Relaxed structures: NaSbO3/PbTiO3 on K0.5Na0.5NbO3(001)

Each layer is strained to the substrate's lattice, and an alloy is one ordered cell. In a superlattice, the layers' middles were held while the interfaces relaxed.

Bulk PbTiO3, strained in its (001) plane, started from a⁻a⁻c⁺ tilts (PbTiO3), relaxed in r2SCAN:
{"group": "Pnma", "cell": {"a": 5.572, "b": 7.856, "c": 5.572}, "sites": [["O", "4c", 0, 0.25, 0.022], ["O", "8d", 0.2488, 0.0113, 0.7489], ["Pb", "4c", 0.0003, 0.75, 0.4991], ["Ti", "4a", 0, 0, 0]]}

Bulk PbTiO3, strained in its (001) plane, started from a⁻a⁻c⁻ tilts (PbTiO3), relaxed in r2SCAN:
{"group": "C2/c", "cell": {"a": 9.628, "b": 5.572, "c": 5.572, "beta": 125.31}, "sites": [["O", "4e", 0, 0.2291, 0.25], ["O", "8f", 0.2393, 0.4945, 0.2338], ["Pb", "4e", 0, 0.2506, 0.75], ["Ti", "4d", 0.25, 0.25, 0.5]]}

A superlattice of the two layers (11 Na, 72 O, 13 Pb, 11 Sb and 13 Ti atoms), relaxed in r2SCAN:
120
Lattice="5.572 0 0 0 5.572 0 0 0 46.473" pbc="T T T"
Sb 0.003 5.566 0.033
Ti 2.801 2.738 0.085
O 4.179 1.425 0.21
O 4.157 4.213 0.186
O 0.466 0.08 1.933
Na 5.569 2.688 1.881
O 2.399 2.844 1.91
Na 2.816 5.424 1.89
O 3.982 1.197 3.478
O 4.38 3.991 3.471
Sb 5.568 0.005 3.828
Sb 2.79 2.787 3.818
O 1.197 1.579 4.158
O 1.587 4.363 4.151
Na 2.736 0.176 5.709
O 3.289 2.673 5.717
Na 0.05 2.965 5.711
O 5.067 5.454 5.722
O 1.201 1.575 7.27
O 1.585 4.361 7.27
Sb 0 0 7.615
Sb 2.786 2.786 7.615
O 3.987 1.211 7.96
O 4.371 3.997 7.96
O 0.498 0.112 9.519
Na 5.524 2.61 9.519
O 2.288 2.898 9.519
Na 2.834 5.396 9.519
O 3.987 1.211 11.078
O 4.371 3.997 11.078
Sb 0 0 11.423
Sb 2.786 2.786 11.423
O 1.201 1.575 11.767
O 1.585 4.361 11.767
Na 2.738 0.176 13.326
O 3.284 2.674 13.326
Na 0.048 2.962 13.326
O 5.074 5.46 13.326
O 1.199 1.574 14.874
O 1.587 4.363 14.896
Sb 5.568 0.001 15.223
Sb 2.786 2.781 15.222
O 3.984 1.207 15.568
O 4.371 3.994 15.574
O 0.475 0.137 17.123
Na 5.533 2.615 17.128
O 2.298 2.86 17.121
Na 2.814 5.391 17.111
O 3.956 1.175 18.732
O 4.363 3.987 18.698
Sb 2.781 2.779 19.023
Sb 5.563 5.56 19.021
O 1.585 4.363 19.257
O 1.179 1.587 19.362
O 3.119 2.732 20.941
O 5.313 5.469 20.95
Pb 2.77 0.122 21.12
Na 0.004 2.922 21.131
O 1.364 1.358 22.79
O 1.407 4.129 22.804
Ti 5.565 0.126 22.921
Ti 2.801 2.927 22.922
O 4.144 1.31 23.039
O 4.19 4.12 23.059
Pb 0.016 3.008 24.846
Pb 2.794 0.222 24.896
O 2.653 2.692 24.872
O 0.134 5.489 24.871
Ti 0.006 0.126 26.841
O 4.164 1.322 26.76
Ti 2.79 2.914 26.84
O 4.195 4.111 26.755
O 1.409 1.325 26.934
O 1.379 4.112 26.928
Pb 2.788 0.161 28.808
O 2.905 2.72 28.8
Pb 0.005 2.947 28.8
O 5.454 5.503 28.8
O 1.387 1.399 30.672
O 1.399 4.185 30.672
Ti 0 0 30.761
O 4.173 1.387 30.85
Ti 2.786 2.786 30.761
O 4.185 4.173 30.85
O 0.122 0 32.725
O 2.664 2.786 32.725
Pb 5.567 2.784 32.725
Pb 2.791 5.57 32.725
O 4.173 1.387 34.6
O 4.185 4.173 34.6
Ti 0 0 34.689
Ti 2.786 2.786 34.689
O 1.387 1.399 34.778
O 1.399 4.185 34.778
Pb 2.781 0.002 36.653
O 5.45 0 36.653
Pb 0.005 2.788 36.653
O 2.908 2.786 36.653
O 1.365 1.468 38.532
O 1.403 4.254 38.52
Ti 2.798 2.686 38.625
Ti 0.002 5.477 38.593
O 4.18 1.446 38.694
O 4.17 4.24 38.693
O 0.113 0.086 40.588
Pb 0.047 2.585 40.575
O 2.65 2.895 40.575
Pb 2.799 5.349 40.574
O 4.188 1.461 42.432
O 4.155 4.259 42.443
Ti 5.567 5.47 42.505
O 1.362 1.479 42.635
Ti 2.815 2.664 42.586
O 1.386 4.261 42.65
O 5.358 0.093 44.525
Pb 0.062 2.683 44.486
O 2.941 2.86 44.506
Pb 2.779 5.386 44.496
O 1.392 4.202 46.234
O 1.377 1.434 46.252
